Relaxed structures: P63/mmc Hf(10-10) on I4/mmm Sm2O2Te(101)

8 cells of Hf(10-10) on 5 of Sm2O2Te(101), with [1-213] along [1-5-1]; the film is strained by +4.4% and −0.7% in the plane and −1.3% along its normal. The learned potential PET-MAD placed the film on the substrate, for up to three pairs of terminations. DFT then relaxed up to 6 Å on each side of the interface, with the rest of the substrate held and the rest of the film rigid, and the same atoms of each slab alone.

The interface (Hf80O50Sm50Te25), relaxed in r2SCAN+rVV10:
205
Lattice="-9.9785 -6.6445 0 9.9785 -6.6445 0 0 0 44.8" pbc="T T F"
Sm 0.001 -12.875 6.97
O -1.995 -11.943 6.989
O 1.996 -11.943 6.989
Sm -5.986 -6.23 6.97
Sm -1.995 -6.23 6.97
Sm 1.997 -6.23 6.97
Sm 5.988 -6.23 6.97
O -3.991 -5.298 6.989
O 0 -5.298 6.989
O 3.992 -5.299 6.989
Te -3.996 -8.588 7.901
Te -0.005 -8.588 7.901
Te 3.987 -8.588 7.901
Te -2 -1.943 7.901
Te 1.991 -1.943 7.901
O 0 -12.14 8.927
O -5.987 -5.495 8.927
O -1.996 -5.495 8.927
O 1.996 -5.495 8.927
O 5.987 -5.495 8.927
Sm -1.996 -11.12 9.101
Sm 1.995 -11.12 9.101
Sm -3.992 -4.475 9.101
Sm 0 -4.475 9.101
Sm 3.991 -4.475 9.101
Sm -5.987 -7.151 10.442
Sm -1.996 -7.151 10.442
Sm 1.995 -7.151 10.442
Sm 5.987 -7.151 10.442
Sm 0 -0.506 10.442
O -7.982 -6.07 10.71
O -3.991 -6.07 10.71
O 0 -6.07 10.71
O 3.992 -6.07 10.71
O 7.983 -6.07 10.71
Te -3.991 -9.693 11.594
Te 0 -9.693 11.594
Te 3.991 -9.693 11.594
Te -1.996 -3.048 11.594
Te 1.996 -3.048 11.594
O -5.987 -6.67 12.546
O -1.996 -6.67 12.546
O 1.996 -6.67 12.546
O 5.987 -6.67 12.546
O 0 -0.025 12.546
Sm -7.983 -5.586 12.888
Sm -3.991 -5.586 12.888
Sm 0 -5.586 12.888
Sm 3.991 -5.586 12.888
Sm 7.983 -5.586 12.888
Sm -5.987 -8.354 14.108
Sm -1.996 -8.354 14.108
Sm 1.996 -8.354 14.108
Sm 5.987 -8.354 14.108
Sm 0 -1.709 14.108
O -7.983 -7.269 14.45
O -3.991 -7.269 14.45
O 0 -7.27 14.45
O 3.991 -7.269 14.45
O 7.983 -7.27 14.45
Te 0 -10.892 15.401
Te -5.987 -4.247 15.401
Te -1.996 -4.247 15.401
Te 1.996 -4.247 15.401
Te 5.987 -4.247 15.401
O -5.987 -7.869 16.353
O -1.996 -7.869 16.353
O 1.996 -7.869 16.353
O 5.987 -7.869 16.353
O 0 -1.224 16.353
Sm -7.983 -6.785 16.695
Sm -3.991 -6.785 16.695
Sm 0 -6.785 16.695
Sm 3.991 -6.785 16.695
Sm 7.983 -6.785 16.695
Sm -1.996 -9.553 17.915
Sm 1.996 -9.553 17.915
Sm -3.991 -2.908 17.915
Sm 0 -2.908 17.915
Sm 3.991 -2.908 17.915
O -3.991 -8.468 18.257
O 0 -8.468 18.257
O 3.991 -8.468 18.257
O -1.996 -1.824 18.257
O 1.996 -1.824 18.257
Te 0 -12.09 19.209
Te -5.987 -5.446 19.209
Te -1.996 -5.446 19.209
Te 1.996 -5.446 19.209
Te 5.987 -5.446 19.209
O 1.979 -8.955 20.124
O 6.012 -8.986 20.1
O -5.986 -9.062 20.248
O -2.033 -9.045 20.155
O 0.013 -2.384 20.187
Sm -0.046 -7.889 20.394
Sm 7.993 -7.863 20.415
Sm -3.992 -7.952 20.478
Sm 4.017 -7.974 20.48
Sm 1.996 -1.332 20.486
Sm 1.98 -10.781 21.528
Sm -3.945 -4.117 21.581
Sm -1.95 -10.573 21.932
O 4.003 -9.756 21.852
O 0.002 -9.575 21.872
Sm -0.113 -3.822 22.035
O -2.051 -2.816 21.968
O -3.922 -9.495 22.214
Sm 4.013 -3.796 22.161
O 1.937 -2.863 22.245
Te -1.649 -6.428 23.026
Te -5.974 -6.446 23.147
Te 9.613 -6.403 23.163
Te 5.077 -6.593 23.26
O 1.962 -10.252 23.61
O -3.911 -3.662 23.692
Sm 0.449 -8.802 23.957
Sm -2.587 -2.005 24.064
Sm 4.006 -9.806 24.219
O -1.664 -9.789 24.268
Sm -3.667 -8.496 24.29
O -0.363 -3.016 24.3
Sm 1.787 -1.861 24.325
O 4.047 -2.995 24.35
Te 1.654 -6.044 24.874
Hf 4.271 -6.752 26.238
Hf -1.253 -9.746 26.321
Hf -1.033 -6.609 26.323
Hf 9.18 -6.552 26.336
Hf -5.9 -6.466 26.343
Hf -0.648 -3.057 26.317
Hf 4.098 -3.021 26.364
Hf 1.625 -11.401 27.156
Hf 1.521 -8.156 27.163
Hf -3.391 -4.792 27.175
Hf 4.071 -9.714 27.251
Hf 6.733 -8.149 27.303
Hf -3.491 -8.061 27.39
Hf 6.54 -4.883 27.356
Hf 1.697 -4.694 27.379
Hf 1.683 -1.413 27.396
Hf -0.83 -11.467 29.023
Hf -0.903 -4.78 29.027
Hf -0.866 -8.155 29.099
Hf -5.865 -8.138 29.238
Hf 4.163 -7.779 29.16
Hf -5.832 -5.085 29.163
Hf 4.135 -4.735 29.177
Hf -0.855 -1.486 29.153
Hf 1.709 -9.78 29.824
Hf 1.57 -6.41 29.934
Hf -3.411 -3.15 29.864
Hf -3.31 -9.831 29.961
Hf -8.384 -6.451 29.999
Hf -3.306 -6.47 29.996
Hf 6.672 -6.403 29.992
Hf 1.597 -3.167 30.004
Hf -0.864 -9.773 31.835
Hf 4.125 -9.773 31.835
Hf -5.853 -6.451 31.835
Hf -0.864 -6.451 31.835
Hf 4.125 -6.451 31.835
Hf 9.114 -6.451 31.835
Hf -0.864 -3.129 31.835
Hf 4.125 -3.129 31.835
Hf 1.63 -11.434 32.681
Hf -3.359 -8.112 32.681
Hf 1.63 -8.112 32.681
Hf 6.619 -8.112 32.681
Hf -3.359 -4.79 32.681
Hf 1.63 -4.79 32.681
Hf 6.619 -4.79 32.681
Hf 1.63 -1.468 32.681
Hf -0.869 -11.434 34.556
Hf -5.858 -8.112 34.556
Hf -0.869 -8.112 34.556
Hf 4.12 -8.112 34.556
Hf -5.858 -4.79 34.556
Hf -0.869 -4.79 34.556
Hf 4.12 -4.79 34.556
Hf -0.869 -1.468 34.556
Hf -3.362 -9.774 35.409
Hf 1.627 -9.774 35.409
Hf -8.351 -6.452 35.409
Hf -3.362 -6.452 35.409
Hf 1.627 -6.452 35.409
Hf 6.617 -6.452 35.409
Hf -3.362 -3.13 35.409
Hf 1.627 -3.13 35.409
Hf -0.864 -9.776 37.212
Hf 4.125 -9.776 37.212
Hf -5.853 -6.454 37.212
Hf -0.864 -6.454 37.212
Hf 4.125 -6.454 37.212
Hf 9.114 -6.454 37.212
Hf -0.864 -3.132 37.212
Hf 4.125 -3.132 37.212
Hf 1.631 -11.439 38.028
Hf -3.359 -8.117 38.028
Hf 1.631 -8.117 38.028
Hf 6.62 -8.117 38.028
Hf -3.359 -4.794 38.028
Hf 1.631 -4.794 38.028
Hf 6.62 -4.794 38.028
Hf 1.631 -1.472 38.028

The strained slab of P63/mmc Hf(10-10) alone (Hf80), relaxed in r2SCAN+rVV10:
80
Lattice="-9.9785 -6.6445 0 9.9785 -6.6445 0 0 0 25.6" pbc="T T F"
Hf 4.116 -10.06 7.043
Hf -0.873 -9.674 7.042
Hf -0.873 -6.738 7.042
Hf 9.106 -6.738 7.042
Hf -5.862 -6.351 7.042
Hf 4.116 -6.352 7.043
Hf 4.116 -3.416 7.042
Hf -0.873 -3.029 7.042
Hf 1.577 -11.528 7.817
Hf -3.412 -8.206 7.817
Hf 1.666 -8.206 7.817
Hf 6.567 -8.206 7.817
Hf -3.323 -4.883 7.817
Hf 1.577 -4.884 7.817
Hf 6.656 -4.883 7.817
Hf 1.667 -1.561 7.817
Hf -0.873 -11.528 9.664
Hf -5.862 -8.206 9.664
Hf -0.873 -8.206 9.685
Hf 4.117 -8.206 9.664
Hf -5.862 -4.884 9.685
Hf -0.873 -4.883 9.664
Hf 4.117 -4.884 9.685
Hf -0.873 -1.562 9.685
Hf -3.368 -9.867 10.486
Hf 1.622 -9.867 10.486
Hf -8.357 -6.545 10.486
Hf -3.367 -6.545 10.486
Hf 1.622 -6.545 10.486
Hf 6.611 -6.545 10.486
Hf -3.368 -3.223 10.486
Hf 1.622 -3.223 10.486
Hf -0.872 -9.867 12.378
Hf 4.117 -9.867 12.378
Hf -5.861 -6.545 12.378
Hf -0.872 -6.545 12.378
Hf 4.117 -6.545 12.378
Hf 9.106 -6.545 12.378
Hf -0.872 -3.223 12.378
Hf 4.117 -3.223 12.378
Hf 1.622 -11.528 13.225
Hf -3.367 -8.206 13.225
Hf 1.622 -8.206 13.225
Hf 6.611 -8.206 13.225
Hf -3.367 -4.884 13.225
Hf 1.622 -4.884 13.225
Hf 6.611 -4.884 13.225
Hf 1.622 -1.561 13.225
Hf -0.877 -11.528 15.099
Hf -5.866 -8.206 15.099
Hf -0.877 -8.206 15.099
Hf 4.112 -8.206 15.099
Hf -5.866 -4.883 15.099
Hf -0.877 -4.883 15.099
Hf 4.112 -4.884 15.099
Hf -0.877 -1.561 15.099
Hf -3.37 -9.868 15.953
Hf 1.619 -9.868 15.953
Hf -8.359 -6.546 15.953
Hf -3.37 -6.546 15.953
Hf 1.619 -6.546 15.953
Hf 6.609 -6.546 15.953
Hf -3.37 -3.224 15.953
Hf 1.619 -3.224 15.953
Hf -0.872 -9.87 17.756
Hf 4.117 -9.87 17.756
Hf -5.861 -6.548 17.756
Hf -0.872 -6.548 17.756
Hf 4.117 -6.548 17.756
Hf 9.106 -6.548 17.756
Hf -0.872 -3.225 17.756
Hf 4.117 -3.226 17.756
Hf 1.622 -11.533 18.572
Hf -3.367 -8.21 18.572
Hf 1.623 -8.21 18.572
Hf 6.612 -8.21 18.572
Hf -3.367 -4.888 18.572
Hf 1.623 -4.888 18.572
Hf 6.612 -4.888 18.572
Hf 1.623 -1.566 18.572
